Relaxed structures from a DFT study of interstitial Si inside the layer in free-standing monolayer 2H-WSe2

They can include metastable forms and reference structures, such as a clean host or a free molecule. Learned potentials proposed many of the starting structures, and made any amorphous part.

A slab (Se72SiW36, charge -2, net moment 2 μB), relaxed in r2SCAN+rVV10:
109
Lattice="19.7951 0 0 -9.8975 17.143 0 0 0 19" pbc="T T F"
Se -1.649 4.925 7.687
Se -8.106 16.112 7.692
Se 4.808 16.112 7.691
Se 6.607 1.909 7.836
Se 9.891 1.909 7.836
Se 13.173 1.886 7.85
Se 4.953 4.765 7.829
Se 8.249 4.767 7.839
Se 11.545 4.765 7.829
Se 3.306 7.627 7.836
Se 6.602 7.62 7.839
Se 9.895 7.62 7.839
Se 13.191 7.627 7.836
Se -3.314 7.669 7.841
Se 0.016 7.669 7.841
Se -4.937 10.485 7.819
Se -1.649 10.492 7.831
Se 1.639 10.485 7.819
Se 4.948 10.471 7.836
Se 8.249 10.476 7.83
Se 11.55 10.471 7.836
Se -6.564 13.298 7.842
Se -3.287 13.33 7.831
Se -0.01 13.33 7.831
Se 3.267 13.298 7.842
Se -4.899 16.182 7.841
Se -1.649 16.181 7.82
Se 1.601 16.182 7.841
Se 0.051 1.936 7.86
Se 3.324 1.886 7.85
Se 16.447 1.936 7.86
Se 1.644 4.797 7.851
Se 14.854 4.797 7.851
Se 6.569 13.325 7.851
Se 9.929 13.326 7.851
Se 8.249 16.135 7.861
W 6.639 0 9.501
W 9.858 0 9.501
Si 18.146 0.955 9.5
W 1.694 2.885 9.5
W 4.969 2.87 9.501
W 8.249 2.861 9.501
W 11.529 2.87 9.5
W 14.804 2.884 9.5
W -1.649 3.262 9.5
W 3.32 5.728 9.501
W 6.591 5.712 9.501
W 9.906 5.712 9.501
W 13.177 5.728 9.5
W -3.235 5.761 9.5
W -0.062 5.76 9.5
W -4.967 8.611 9.5
W -1.649 8.605 9.5
W 1.67 8.611 9.501
W 4.951 8.573 9.501
W 8.249 8.582 9.501
W 11.547 8.573 9.501
W -6.574 11.396 9.501
W -3.3 11.43 9.501
W 0.003 11.43 9.501
W 3.277 11.396 9.501
W 6.599 11.409 9.501
W 9.899 11.409 9.501
W 8.249 14.238 9.501
W -8.179 14.317 9.501
W -4.921 14.273 9.501
W -1.649 14.29 9.501
W 1.624 14.273 9.501
W 4.881 14.318 9.501
W -9.549 16.945 9.501
W 6.251 16.945 9.501
W -6.587 17.072 9.501
W 3.29 17.072 9.5
Se 0.051 1.936 11.14
Se 16.447 1.936 11.14
Se 1.643 4.797 11.149
Se 14.854 4.797 11.149
Se 8.249 16.136 11.14
Se 3.324 1.886 11.151
Se 6.607 1.909 11.166
Se 9.891 1.909 11.165
Se 13.174 1.886 11.15
Se 4.952 4.765 11.172
Se 8.249 4.767 11.162
Se 11.545 4.765 11.172
Se 3.306 7.627 11.165
Se 6.602 7.619 11.163
Se 9.896 7.619 11.163
Se 13.192 7.626 11.165
Se -3.314 7.669 11.16
Se 0.016 7.669 11.16
Se -4.936 10.485 11.182
Se -1.649 10.491 11.17
Se 1.639 10.485 11.183
Se 4.948 10.471 11.166
Se 8.249 10.476 11.172
Se 11.55 10.471 11.166
Se -6.564 13.298 11.16
Se -3.287 13.329 11.17
Se -0.01 13.329 11.17
Se 3.267 13.298 11.16
Se 6.568 13.326 11.151
Se 9.929 13.326 11.151
Se -4.899 16.182 11.161
Se -1.649 16.181 11.181
Se 1.602 16.182 11.161
Se -1.649 4.925 11.313
Se -8.106 16.112 11.31
Se 4.809 16.113 11.31

A slab (Se72SiW36, charge -2), relaxed in r2SCAN+rVV10:
109
Lattice="19.7951 0 0 -9.8975 17.143 0 0 0 19" pbc="T T F"
Se 16.188 1.738 7.469
Se 13.014 1.84 7.623
Se -1.575 4.911 7.593
Se -3.299 7.697 7.631
Se 6.56 1.887 7.718
Se 9.809 1.877 7.669
Se 8.216 4.766 7.699
Se 11.507 4.764 7.655
Se 14.839 4.761 7.677
Se 0.033 7.647 7.711
Se 6.589 7.633 7.731
Se 9.877 7.642 7.699
Se 13.186 7.644 7.666
Se -4.946 10.493 7.696
Se -1.632 10.482 7.711
Se 1.669 10.473 7.739
Se 11.533 10.505 7.716
Se -6.585 13.331 7.744
Se -3.295 13.324 7.711
Se -0.001 13.313 7.717
Se 1.604 16.145 7.702
Se 4.895 16.138 7.726
Se -1.672 16.162 7.706
Se 3.268 1.872 7.818
Se 1.695 4.707 7.802
Se 4.944 4.747 7.752
Se 3.311 7.613 7.756
Se 4.963 10.496 7.754
Se 8.245 10.516 7.752
Se 3.305 13.322 7.753
Se 6.63 13.387 7.794
Se 9.898 13.389 7.798
Se -8.175 16.18 7.754
Se -4.945 16.179 7.761
Se 8.314 16.309 7.964
Se -0.144 2.006 8.093
W 17.363 3.14 9.121
W 14.656 2.733 9.27
W 11.443 2.84 9.32
W 9.884 5.717 9.342
W 13.166 5.728 9.303
W -3.247 5.848 9.304
W -4.943 8.58 9.34
W 4.969 2.832 9.424
W 8.216 2.848 9.361
W 3.325 5.715 9.433
W 6.601 5.721 9.39
W 0.086 5.771 9.391
W -1.661 8.574 9.363
W 1.648 8.578 9.407
W 4.959 8.585 9.41
W 8.244 8.585 9.387
W 11.547 8.581 9.353
W -6.585 11.411 9.38
W -3.29 11.423 9.371
W 0.007 11.425 9.389
W 3.3 11.426 9.415
W 9.91 11.444 9.416
W 6.599 11.454 9.429
W -4.915 14.259 9.406
W -1.65 14.264 9.381
W 1.625 14.267 9.393
W 4.925 14.289 9.438
W -3.278 17.13 9.394
W -0.035 17.126 9.359
W 3.22 17.119 9.367
W 16.283 0.039 9.461
W -8.184 14.277 9.454
W 8.261 14.308 9.489
W -6.553 17.084 9.488
W 1.752 2.863 9.56
W -9.562 17.017 9.623
Si 18.382 1.395 10.201
Se -1.628 4.751 10.947
Se 14.837 4.756 10.896
Se 9.849 1.896 11.02
Se 13.044 1.9 11.011
Se 8.261 4.761 11.026
Se 11.541 4.761 10.98
Se -3.311 7.633 11.043
Se 9.908 7.613 11.02
Se 13.2 7.6 10.993
Se -4.934 10.45 11.03
Se -1.65 10.463 11.037
Se 11.565 10.454 11.048
Se -1.638 16.168 11.047
Se 1.594 16.179 11.042
Se 6.628 1.891 11.063
Se 1.674 4.823 11.119
Se 4.985 4.762 11.08
Se -0.016 7.641 11.067
Se 3.313 7.637 11.078
Se 6.612 7.623 11.06
Se 1.644 10.474 11.071
Se 4.952 10.482 11.082
Se 8.258 10.477 11.069
Se -6.536 13.266 11.076
Se -3.273 13.3 11.058
Se -0.012 13.317 11.058
Se 3.267 13.324 11.08
Se 6.586 13.345 11.115
Se 9.93 13.321 11.112
Se -4.859 16.146 11.093
Se 4.82 16.174 11.122
Se 3.426 1.871 11.161
Se 16.148 1.949 11.202
Se 8.214 16.204 11.186
Se -8.033 16.03 11.274
Se 0.372 1.789 11.531

A slab (Se72SiW36, charge -2), relaxed in r2SCAN+rVV10:
109
Lattice="19.7951 0 0 -9.8975 17.143 0 0 0 19" pbc="T T F"
Se -7.984 16.048 7.553
Se -1.647 4.984 7.735
Se 4.752 16.081 7.736
Se 6.61 1.91 7.828
Se 9.907 1.906 7.837
Se 13.227 1.879 7.846
Se 0.026 2.107 7.829
Se 4.955 4.764 7.844
Se 8.26 4.764 7.836
Se 11.571 4.751 7.843
Se 14.882 4.752 7.842
Se 1.666 4.862 7.803
Se 3.31 7.645 7.83
Se 6.608 7.617 7.831
Se 9.904 7.615 7.837
Se 13.202 7.616 7.837
Se -3.311 7.681 7.831
Se 0.011 7.696 7.834
Se -4.938 10.481 7.82
Se -1.654 10.503 7.823
Se 1.632 10.486 7.819
Se 4.931 10.457 7.83
Se 8.25 10.478 7.843
Se 11.548 10.472 7.83
Se -6.547 13.284 7.831
Se -3.286 13.328 7.822
Se -0.025 13.324 7.822
Se 3.238 13.288 7.836
Se 6.514 13.267 7.794
Se 8.076 16.069 7.827
Se -4.88 16.176 7.832
Se -1.647 16.182 7.821
Se 1.586 16.169 7.827
Se 16.615 1.839 7.922
Se 3.286 1.905 7.866
Se 9.89 13.361 7.873
W 6.646 0.007 9.499
W 18.538 0.722 9.499
W 4.969 2.85 9.499
W 11.567 2.839 9.499
W 14.887 2.839 9.499
W 8.255 2.86 9.499
W 1.697 3.021 9.499
W -1.596 3.268 9.499
W 6.61 5.721 9.499
W 9.912 5.71 9.499
W 13.224 5.712 9.499
W -3.267 5.795 9.499
W 0.005 5.806 9.499
W 3.3 5.757 9.499
W -4.954 8.602 9.499
W -1.657 8.625 9.499
W 1.663 8.614 9.499
W 4.957 8.568 9.499
W 8.25 8.566 9.499
W 11.55 8.571 9.499
W -3.295 11.437 9.499
W -0.01 11.435 9.499
W 3.268 11.396 9.499
W 6.56 11.413 9.499
W 9.913 11.424 9.5
W 13.218 11.387 9.499
W 4.877 14.237 9.499
W 8.106 14.167 9.5
W -8.138 14.285 9.5
W -4.908 14.264 9.499
W -1.653 14.28 9.499
W 1.596 14.268 9.499
Si -9.062 16.65 9.5
W 6.263 16.896 9.499
W -6.539 17.067 9.5
W -0.027 17.135 9.499
W 3.237 17.071 9.499
Se 16.615 1.839 11.076
Se 3.286 1.906 11.133
Se 9.89 13.361 11.127
Se 6.61 1.91 11.17
Se 9.907 1.906 11.16
Se 13.227 1.879 11.152
Se 0.026 2.107 11.17
Se 4.955 4.764 11.155
Se 8.26 4.764 11.162
Se 11.571 4.751 11.155
Se 14.882 4.752 11.155
Se 1.666 4.863 11.195
Se 3.31 7.645 11.168
Se 6.608 7.617 11.167
Se 9.904 7.614 11.161
Se 13.202 7.616 11.161
Se -3.311 7.682 11.166
Se 0.011 7.697 11.164
Se -4.937 10.48 11.178
Se -1.654 10.503 11.174
Se 1.632 10.486 11.179
Se 4.931 10.457 11.168
Se 8.25 10.478 11.155
Se 11.548 10.472 11.169
Se -6.547 13.284 11.168
Se -3.285 13.327 11.176
Se -0.025 13.324 11.175
Se 3.238 13.288 11.162
Se 6.514 13.267 11.205
Se 8.075 16.069 11.172
Se -4.879 16.176 11.167
Se -1.647 16.182 11.177
Se 1.586 16.169 11.17
Se -1.647 4.985 11.263
Se 4.751 16.081 11.262
Se -7.984 16.048 11.447

A slab (Se72SiW36, charge -2), relaxed in HSE06:
109
Lattice="19.7233 0 0 -9.8616 17.0809 0 0 0 19" pbc="T T F"
Se -1.643 4.92 7.718
Se 4.782 16.05 7.693
Se -8.07 16.05 7.691
Se 6.58 1.897 7.841
Se 9.858 1.897 7.841
Se 4.934 4.745 7.834
Se 8.219 4.744 7.842
Se 11.504 4.745 7.834
Se 1.645 4.77 7.842
Se 14.793 4.77 7.841
Se -3.305 7.638 7.849
Se 0.021 7.638 7.849
Se 3.294 7.592 7.841
Se 6.578 7.586 7.841
Se 9.86 7.586 7.841
Se 13.144 7.592 7.842
Se -4.918 10.447 7.817
Se -1.643 10.449 7.834
Se 1.631 10.446 7.816
Se 4.928 10.42 7.832
Se 8.219 10.434 7.838
Se 11.51 10.42 7.833
Se -6.538 13.238 7.846
Se 3.253 13.238 7.847
Se -3.276 13.273 7.833
Se -0.01 13.273 7.833
Se -4.879 16.107 7.832
Se -1.644 16.122 7.836
Se 1.593 16.107 7.833
Se 0.055 1.914 7.876
Se 3.308 1.865 7.858
Se 13.13 1.867 7.857
Se 16.384 1.914 7.876
Se 6.541 13.269 7.86
Se 9.898 13.27 7.861
Se 8.22 16.069 7.856
Si 18.081 0.939 9.499
W 8.219 2.847 9.5
W 1.691 2.882 9.5
W 4.946 2.858 9.5
W 11.493 2.858 9.5
W 14.746 2.883 9.5
W -1.642 3.235 9.5
W -3.263 5.736 9.5
W -0.023 5.736 9.5
W 3.295 5.694 9.5
W 6.57 5.688 9.5
W 9.868 5.688 9.5
W 13.143 5.692 9.5
W 4.935 8.54 9.5
W 8.219 8.544 9.5
W 11.502 8.54 9.5
W -4.949 8.588 9.5
W -1.643 8.572 9.5
W 1.665 8.589 9.5
W 3.268 11.331 9.5
W 13.168 11.333 9.5
W -3.288 11.383 9.5
W 0.002 11.383 9.5
W 6.558 11.352 9.5
W 9.879 11.351 9.5
W -4.899 14.219 9.5
W -1.643 14.228 9.5
W 1.614 14.218 9.5
W 8.219 14.191 9.5
W -8.14 14.275 9.5
W 4.857 14.272 9.5
W -9.519 16.863 9.5
W 6.235 16.862 9.5
W -6.547 16.985 9.5
W 3.259 16.99 9.5
W -3.271 17.073 9.5
W -0.016 17.072 9.5
Se 0.054 1.913 11.124
Se 3.308 1.865 11.142
Se 13.13 1.867 11.143
Se 16.384 1.914 11.122
Se 6.541 13.269 11.14
Se 9.898 13.27 11.139
Se 8.22 16.07 11.143
Se 6.58 1.897 11.159
Se 9.858 1.897 11.159
Se 4.934 4.745 11.166
Se 8.219 4.744 11.158
Se 11.504 4.745 11.166
Se 1.645 4.77 11.158
Se 14.793 4.77 11.158
Se -3.305 7.637 11.151
Se 0.021 7.637 11.151
Se 3.294 7.592 11.159
Se 6.578 7.586 11.159
Se 9.86 7.586 11.159
Se 13.144 7.591 11.158
Se -4.918 10.447 11.184
Se -1.643 10.449 11.166
Se 1.631 10.446 11.184
Se 4.928 10.42 11.168
Se 8.219 10.434 11.162
Se 11.51 10.42 11.168
Se -6.539 13.239 11.154
Se 3.254 13.238 11.153
Se -3.276 13.273 11.168
Se -0.01 13.273 11.168
Se -4.879 16.107 11.168
Se -1.643 16.122 11.164
Se 1.593 16.107 11.167
Se -1.643 4.92 11.282
Se -8.07 16.05 11.309
Se 4.783 16.05 11.306

A slab (Se72SiW36), relaxed in r2SCAN+rVV10:
109
Lattice="19.7951 0 0 -9.8975 17.143 0 0 0 19" pbc="T T F"
Se 0.011 1.924 6.75
Se 3.297 1.902 6.811
Se 6.597 1.9 6.819
Se 9.899 1.9 6.819
Se 13.2 1.902 6.812
Se 16.486 1.924 6.751
Se -1.649 4.772 6.806
Se 1.654 4.768 6.805
Se 4.95 4.759 6.811
Se 8.248 4.754 6.815
Se 11.547 4.758 6.811
Se 14.842 4.768 6.805
Se -3.3 7.63 6.806
Se 0.001 7.63 6.806
Se 3.297 7.619 6.811
Se 6.596 7.611 6.809
Se 9.901 7.611 6.809
Se 13.199 7.619 6.811
Se -4.947 10.482 6.814
Se -1.649 10.484 6.818
Se 1.648 10.482 6.814
Se 4.943 10.47 6.808
Se 8.248 10.461 6.794
Se 11.554 10.47 6.808
Se -6.597 13.338 6.814
Se -3.3 13.338 6.823
Se 0.002 13.338 6.823
Se 3.298 13.338 6.814
Se 6.573 13.314 6.776
Se 9.923 13.315 6.777
Se -8.275 16.195 6.815
Se -4.952 16.189 6.813
Se -1.649 16.191 6.824
Se 1.654 16.189 6.813
Se 4.976 16.196 6.815
Se 8.249 16.179 6.771
W 16.573 0.077 8.433
W 19.719 0.079 8.433
W 18.146 2.823 8.444
W 8.247 14.253 8.435
W 1.627 2.853 8.464
W 4.943 2.858 8.478
W 8.248 2.853 8.483
W 11.553 2.858 8.478
W 14.87 2.853 8.464
W -3.305 5.724 8.467
W 0.007 5.724 8.467
W 3.3 5.712 8.475
W 6.598 5.71 8.477
W 9.899 5.709 8.478
W 13.197 5.712 8.475
W -4.948 8.575 8.477
W -1.649 8.573 8.476
W 1.649 8.575 8.477
W 4.948 8.568 8.474
W 8.248 8.565 8.469
W 11.548 8.568 8.474
W -6.598 11.432 8.477
W -3.301 11.431 8.484
W 0.002 11.431 8.484
W 3.299 11.432 8.477
W 6.606 11.423 8.459
W 9.89 11.423 8.459
W -4.956 14.292 8.484
W -1.649 14.287 8.488
W 1.657 14.292 8.484
W 4.971 14.266 8.469
W 11.526 14.266 8.469
W -6.605 17.141 8.47
W -3.306 17.14 8.486
W 0.008 17.14 8.486
W 3.307 17.14 8.47
Se -0.031 1.901 10.144
Se 3.283 1.902 10.134
Se 6.592 1.904 10.146
Se 9.904 1.904 10.146
Se 13.214 1.901 10.134
Se 16.528 1.901 10.143
Se -1.649 4.747 10.112
Se 1.643 4.758 10.133
Se 4.946 4.76 10.144
Se 8.248 4.76 10.145
Se 11.551 4.76 10.144
Se 14.854 4.758 10.133
Se -3.298 7.619 10.14
Se -0.001 7.619 10.14
Se 3.299 7.618 10.14
Se 6.599 7.617 10.139
Se 9.897 7.617 10.139
Se 13.197 7.618 10.14
Se -4.953 10.478 10.146
Se -1.649 10.476 10.146
Se 1.654 10.478 10.146
Se 4.957 10.479 10.133
Se 8.248 10.47 10.131
Se 11.539 10.479 10.133
Se -6.614 13.34 10.143
Se -3.304 13.336 10.15
Se 0.006 13.336 10.15
Se 3.315 13.34 10.143
Se 6.617 13.326 10.136
Se 9.879 13.327 10.135
Si 8.253 16.038 10.126
Se -8.311 16.213 10.101
Se 5.013 16.211 10.101
Se -4.968 16.194 10.15
Se -1.649 16.193 10.151
Se 1.669 16.194 10.15
Se 8.251 16.097 12.25

A slab (Se72SiW36), relaxed in HSE06:
109
Lattice="19.7233 0 0 -9.8616 17.0809 0 0 0 19" pbc="T T F"
Se 0.011 1.913 6.742
Se 16.426 1.913 6.743
Se 3.285 1.895 6.803
Se 6.574 1.893 6.811
Se 9.865 1.893 6.811
Se 13.153 1.894 6.805
Se 1.648 4.749 6.794
Se 4.932 4.74 6.801
Se 8.219 4.736 6.806
Se 11.506 4.74 6.802
Se 14.789 4.749 6.795
Se -1.643 4.756 6.791
Se -3.288 7.602 6.796
Se 0.001 7.602 6.795
Se 3.286 7.59 6.8
Se 6.573 7.582 6.799
Se 9.865 7.582 6.8
Se 13.151 7.59 6.802
Se -4.931 10.445 6.805
Se -1.644 10.447 6.807
Se 1.642 10.444 6.803
Se 4.925 10.431 6.798
Se 8.219 10.423 6.786
Se 11.511 10.432 6.799
Se -6.577 13.292 6.808
Se -3.29 13.291 6.814
Se 0.002 13.291 6.813
Se 3.288 13.29 6.805
Se 6.55 13.265 6.766
Se 9.885 13.267 6.771
Se -8.248 16.14 6.809
Se -4.935 16.13 6.805
Se -1.642 16.133 6.816
Se 1.65 16.131 6.806
Se 4.962 16.139 6.807
Se 8.219 16.121 6.762
W 16.521 0.078 8.419
W 19.64 0.082 8.422
W 18.081 2.818 8.429
W 6.58 11.381 8.447
W 9.855 11.38 8.448
W 8.214 14.202 8.425
W 3.28 -0.001 8.459
W 1.62 2.842 8.452
W 4.925 2.847 8.465
W 8.219 2.842 8.471
W 11.513 2.847 8.467
W 14.818 2.842 8.454
W -3.292 5.701 8.452
W 0.006 5.701 8.452
W 3.288 5.69 8.461
W 6.574 5.688 8.464
W 9.864 5.688 8.465
W 13.15 5.69 8.463
W -4.93 8.544 8.463
W -1.643 8.543 8.461
W 1.643 8.543 8.462
W 4.931 8.536 8.46
W 8.218 8.533 8.456
W 11.506 8.536 8.462
W -6.576 11.391 8.465
W -3.289 11.39 8.47
W 0.002 11.39 8.469
W 3.288 11.389 8.463
W -4.939 14.24 8.472
W -1.643 14.235 8.475
W 1.652 14.239 8.471
W 4.956 14.214 8.456
W 11.479 14.218 8.46
W -3.294 17.078 8.473
W 0.009 17.077 8.474
W 3.298 17.078 8.46
Se -0.036 1.897 10.129
Se 3.271 1.895 10.119
Se 6.568 1.898 10.13
Se 9.869 1.897 10.131
Se 13.168 1.894 10.119
Se 16.474 1.896 10.127
Se -1.643 4.732 10.095
Se 1.636 4.742 10.116
Se 4.927 4.743 10.127
Se 8.218 4.742 10.128
Se 11.51 4.743 10.129
Se 14.801 4.741 10.117
Se -3.286 7.591 10.122
Se -0.001 7.591 10.121
Se 3.287 7.59 10.122
Se 6.575 7.589 10.122
Se 9.861 7.589 10.123
Se 13.15 7.59 10.124
Se -4.935 10.44 10.129
Se -1.643 10.438 10.128
Se 1.648 10.439 10.127
Se 4.938 10.439 10.117
Se 8.217 10.432 10.114
Se 11.497 10.44 10.118
Se -6.592 13.292 10.127
Se -3.293 13.287 10.133
Se 0.006 13.287 10.133
Se 3.305 13.29 10.125
Se 6.591 13.274 10.122
Se 9.841 13.276 10.121
Si 8.219 15.96 10.145
Se -4.95 16.135 10.134
Se -1.643 16.134 10.135
Se 1.664 16.134 10.135
Se -8.283 16.158 10.086
Se 5 16.152 10.086
Se 8.227 16.033 12.258

A slab (Se72SiW36), relaxed in HSE06:
109
Lattice="19.7233 0 0 -9.8616 17.0809 0 0 0 19" pbc="T T F"
Se -1.644 4.977 7.746
Se -7.996 16.004 7.668
Se 4.729 16.016 7.746
Se 3.311 1.913 7.845
Se 6.601 1.902 7.833
Se 9.874 1.898 7.837
Se 13.172 1.884 7.844
Se 0.016 2.103 7.833
Se 8.233 4.743 7.836
Se 11.522 4.734 7.843
Se 14.816 4.731 7.844
Se 1.657 4.824 7.832
Se 4.947 4.751 7.844
Se 3.301 7.612 7.831
Se 6.586 7.584 7.835
Se 9.87 7.578 7.836
Se 13.155 7.58 7.837
Se -3.301 7.651 7.834
Se 0.018 7.673 7.828
Se -4.921 10.436 7.829
Se 1.632 10.445 7.827
Se 4.92 10.416 7.831
Se 8.22 10.421 7.844
Se 11.515 10.412 7.833
Se -1.647 10.459 7.83
Se -6.53 13.23 7.833
Se 3.225 13.229 7.828
Se 6.512 13.233 7.832
Se -3.276 13.279 7.83
Se -0.02 13.277 7.83
Se 9.86 13.256 7.845
Se 8.048 16.015 7.832
Se -4.862 16.121 7.834
Se -1.638 16.124 7.829
Se 1.585 16.113 7.834
Se 16.548 1.833 7.92
W 6.616 0.003 9.5
W 18.418 0.754 9.502
W 4.96 2.842 9.5
W 8.237 2.85 9.5
W 11.524 2.832 9.5
W 14.819 2.831 9.501
W 1.73 2.946 9.5
W -1.582 3.27 9.502
W 3.3 5.732 9.499
W 6.593 5.694 9.5
W 9.875 5.686 9.5
W 13.171 5.684 9.5
W -3.287 5.767 9.501
W -0.002 5.805 9.5
W 4.941 8.535 9.499
W 8.227 8.523 9.499
W 11.512 8.522 9.5
W -4.938 8.56 9.5
W -1.641 8.583 9.5
W 1.66 8.574 9.5
W 13.167 11.349 9.5
W -3.285 11.39 9.5
W -0.008 11.392 9.5
W 3.267 11.356 9.5
W 6.548 11.357 9.499
W 9.88 11.363 9.499
W 8.175 14.109 9.499
W -8.16 14.154 9.499
W -4.902 14.217 9.5
W -1.646 14.23 9.5
W 1.608 14.211 9.5
W 4.833 14.18 9.5
Si -9.111 16.638 9.501
W 6.239 16.816 9.502
W 3.223 17.043 9.501
W -6.477 17.07 9.5
W -0.021 17.077 9.5
Se 16.548 1.833 11.084
Se 3.311 1.913 11.154
Se 6.601 1.902 11.166
Se 9.874 1.898 11.163
Se 13.172 1.884 11.157
Se 0.017 2.104 11.169
Se 8.233 4.743 11.164
Se 11.522 4.735 11.158
Se 14.816 4.732 11.157
Se 1.658 4.824 11.168
Se 4.947 4.751 11.155
Se 3.302 7.611 11.168
Se 6.586 7.584 11.164
Se 9.87 7.578 11.164
Se 13.155 7.58 11.163
Se -3.301 7.652 11.167
Se 0.018 7.674 11.172
Se -4.922 10.437 11.171
Se 1.632 10.445 11.172
Se 4.921 10.416 11.168
Se 8.22 10.421 11.155
Se 11.515 10.413 11.166
Se -1.647 10.46 11.17
Se -6.531 13.23 11.166
Se 3.225 13.228 11.172
Se 6.513 13.233 11.167
Se -3.277 13.279 11.169
Se -0.02 13.277 11.17
Se 9.86 13.256 11.154
Se 8.048 16.013 11.169
Se -4.862 16.121 11.166
Se -1.638 16.124 11.171
Se 1.584 16.113 11.167
Se -1.644 4.978 11.256
Se -7.995 16.003 11.332
Se 4.728 16.015 11.256

A slab (Se72SiW36), relaxed in HSE06:
109
Lattice="19.7233 0 0 -9.8616 17.0809 0 0 0 19" pbc="T T F"
Se -1.643 4.981 7.742
Se -8.033 16.048 7.749
Se 4.718 16.01 7.744
Se 3.32 1.92 7.838
Se 6.595 1.898 7.838
Se 9.868 1.892 7.836
Se 13.167 1.88 7.843
Se 8.229 4.737 7.835
Se 11.519 4.728 7.843
Se 14.815 4.73 7.843
Se 1.657 4.825 7.833
Se 4.943 4.755 7.843
Se 3.3 7.614 7.83
Se 6.583 7.579 7.836
Se 9.868 7.568 7.835
Se 13.155 7.572 7.836
Se -3.3 7.65 7.834
Se 0.018 7.676 7.828
Se -4.922 10.429 7.828
Se 1.63 10.446 7.828
Se 4.92 10.415 7.831
Se 8.216 10.406 7.84
Se 11.516 10.398 7.836
Se -1.649 10.459 7.828
Se -6.532 13.217 7.822
Se 3.224 13.226 7.827
Se 6.522 13.229 7.839
Se 9.866 13.222 7.83
Se -3.284 13.276 7.835
Se -0.025 13.277 7.83
Se 8.015 16.011 7.818
Se -4.879 16.115 7.83
Se -1.65 16.122 7.828
Se 1.576 16.11 7.834
Se 16.544 1.845 7.914
Se 0.025 2.081 7.851
W 3.4 0.024 9.5
W 18.387 0.771 9.5
W 4.954 2.85 9.5
W 8.235 2.845 9.5
W 11.519 2.826 9.5
W 14.813 2.832 9.5
W 1.743 2.945 9.5
W -1.574 3.281 9.5
W 3.298 5.738 9.5
W 6.591 5.69 9.5
W 9.871 5.678 9.5
W 13.169 5.678 9.5
W -3.287 5.766 9.5
W -0.005 5.81 9.5
W 4.939 8.535 9.5
W 8.226 8.515 9.5
W 11.511 8.508 9.5
W -4.941 8.555 9.5
W -1.641 8.585 9.5
W 1.661 8.576 9.5
W 6.554 11.347 9.5
W 9.873 11.342 9.5
W 13.168 11.343 9.5
W -3.289 11.385 9.5
W -0.012 11.392 9.5
W 3.267 11.356 9.5
W 8.193 14.109 9.5
W 11.568 14.106 9.5
W -4.921 14.209 9.5
W -1.65 14.231 9.5
W 1.605 14.208 9.5
W 4.832 14.176 9.5
Si 10.291 16.288 9.501
W 6.22 16.822 9.5
W 3.216 17.039 9.5
W -3.263 17.07 9.5
W -0.031 17.073 9.5
Se 16.544 1.845 11.086
Se 0.025 2.081 11.149
Se 3.32 1.92 11.162
Se 6.595 1.898 11.162
Se 9.868 1.892 11.164
Se 13.167 1.88 11.156
Se 8.229 4.737 11.164
Se 11.519 4.728 11.157
Se 14.815 4.73 11.157
Se 1.657 4.825 11.166
Se 4.943 4.755 11.157
Se 3.3 7.614 11.17
Se 6.583 7.579 11.164
Se 9.868 7.568 11.165
Se 13.155 7.572 11.164
Se -3.3 7.65 11.165
Se 0.018 7.676 11.172
Se -4.922 10.429 11.172
Se 1.63 10.446 11.172
Se 4.92 10.415 11.168
Se 8.216 10.406 11.159
Se 11.515 10.398 11.163
Se -1.649 10.459 11.171
Se -6.532 13.217 11.178
Se 3.224 13.226 11.173
Se 6.522 13.229 11.161
Se 9.866 13.221 11.17
Se -3.284 13.276 11.165
Se -0.025 13.277 11.17
Se 8.014 16.011 11.183
Se -4.879 16.115 11.17
Se -1.65 16.123 11.172
Se 1.576 16.11 11.166
Se -1.643 4.982 11.258
Se -8.033 16.047 11.252
Se 4.718 16.01 11.256
